Relaxed point defects in NiGa2 (Pmm2)

Each is one defect in a periodic cell, named by the atoms that it adds and removes. Nearby atoms may have rearranged, and its site needn't be the most stable one. Unless it was free, the lattice is the bulk crystal's, which may come from another functional.

One Ni vacancy (Ga96Ni47), relaxed in r2SCAN:
143
Lattice="-5.7359 0 7.8094 0 0 15.6189 0 23.4156 0" pbc="T T T"
Ni 0 1.827 0.017
Ni 0 5.931 0.003
Ni 0 9.648 -0.001
Ni 0 13.768 -0.001
Ni 0 17.485 0.003
Ni 0 21.589 0.017
Ga -1.41 1.903 1.94
Ni 0 7.8 1.853
Ni 0 15.616 1.853
Ga -1.41 21.512 1.94
Ga -1.437 5.848 1.955
Ga -1.437 17.568 1.955
Ga -1.413 0 3.917
Ga -1.21 3.876 3.892
Ni -2.862 5.745 3.917
Ga -1.421 7.793 3.916
Ni -2.843 9.848 3.914
Ga -1.21 11.708 3.894
Ni -2.843 13.568 3.914
Ga -1.421 15.622 3.916
Ni -2.862 17.671 3.917
Ga -1.21 19.539 3.892
Ni -2.868 3.876 5.744
Ni -2.876 11.708 5.746
Ni -2.868 19.539 5.744
Ga -4.289 1.937 5.877
Ga -1.446 1.938 5.878
Ga -4.303 5.831 5.861
Ga -1.436 5.842 5.867
Ga -1.438 9.735 5.858
Ga -1.438 13.68 5.858
Ga -4.303 17.585 5.861
Ga -1.436 17.573 5.867
Ga -4.289 21.478 5.877
Ga -1.446 21.478 5.878
Ni 0 0 5.971
Ni 0 7.798 5.985
Ni 0 15.617 5.985
Ga -1.539 11.708 7.725
Ni 0 1.832 7.829
Ga -4.292 3.884 7.825
Ga -1.444 3.884 7.819
Ni 0 5.935 7.808
Ga -4.078 7.787 7.806
Ga -1.663 7.801 7.831
Ni 0 9.662 7.819
Ga -4.324 11.708 7.816
Ni 0 13.754 7.819
Ga -4.078 15.629 7.806
Ga -1.663 15.615 7.831
Ni 0 17.481 7.808
Ga -4.292 19.532 7.825
Ga -1.444 19.531 7.819
Ni 0 21.584 7.829
Ga -4.094 0 7.867
Ga -1.638 0 7.867
Ni 0 11.708 9.545
Ga -4.326 1.903 9.749
Ga -1.415 1.904 9.747
Ni 0 7.742 9.665
Ga -4.277 9.741 9.744
Ga -4.277 13.674 9.744
Ni 0 15.673 9.665
Ga -4.326 21.512 9.749
Ga -1.415 21.512 9.747
Ga -4.299 5.848 9.764
Ga -1.434 5.82 9.768
Ga -1.431 9.689 9.81
Ga -1.431 13.727 9.81
Ga -4.299 17.568 9.764
Ga -1.434 17.595 9.768
Ni -2.872 3.9 9.869
Ni -2.849 11.708 9.865
Ni -2.872 19.516 9.869
Ga -4.322 0 11.726
Ga -1.418 0 11.731
Ni -2.869 2.015 11.684
Ga -4.526 3.876 11.702
Ga -1.212 3.872 11.702
Ni -2.874 5.745 11.726
Ga -4.315 7.793 11.725
Ga -1.437 7.784 11.725
Ni -2.893 9.848 11.724
Ga -4.526 11.708 11.703
Ga -1.226 11.708 11.743
Ni -2.893 13.568 11.724
Ga -4.315 15.622 11.725
Ga -1.437 15.632 11.725
Ni -2.874 17.671 11.726
Ga -4.526 19.539 11.702
Ga -1.212 19.543 11.702
Ni -2.869 21.401 11.684
Ni -2.868 3.876 13.553
Ni -2.859 11.708 13.556
Ni -2.868 19.539 13.553
Ga -4.289 1.938 13.687
Ga -1.447 1.937 13.687
Ga -4.3 5.842 13.676
Ga -1.433 5.831 13.67
Ga -4.298 9.735 13.667
Ga -1.422 9.743 13.656
Ga -4.298 13.68 13.667
Ga -1.422 13.673 13.656
Ga -4.3 17.573 13.676
Ga -1.433 17.585 13.67
Ga -4.289 21.478 13.687
Ga -1.447 21.478 13.687
Ni 0 0 13.78
Ni 0 7.78 13.774
Ni 0 15.636 13.774
Ga -4.197 11.708 15.535
Ga -4.292 3.884 15.629
Ga -1.444 3.884 15.634
Ga -4.073 7.801 15.64
Ga -1.658 7.787 15.615
Ga -1.412 11.708 15.625
Ga -4.073 15.615 15.64
Ga -1.658 15.629 15.615
Ga -4.292 19.531 15.629
Ga -1.444 19.532 15.634
Ga -4.098 0 15.677
Ga -1.642 0 15.676
Ga -4.321 1.904 17.556
Ga -4.302 5.82 17.578
Ga -4.305 9.689 17.619
Ga -1.459 9.741 17.553
Ga -4.305 13.727 17.619
Ga -1.459 13.674 17.553
Ga -4.302 17.595 17.578
Ga -4.321 21.512 17.556
Ni -2.864 3.9 17.679
Ni -2.887 11.708 17.674
Ni -2.864 19.516 17.679
Ga -4.317 0 19.54
Ni -2.867 2.015 19.493
Ga -4.524 3.872 19.511
Ga -4.299 7.784 19.534
Ga -4.299 15.632 19.534
Ga -4.524 19.543 19.511
Ni -2.867 21.401 19.493
Ga -4.51 11.708 19.553
Ga -4.314 9.743 21.466
Ga -4.314 13.673 21.466
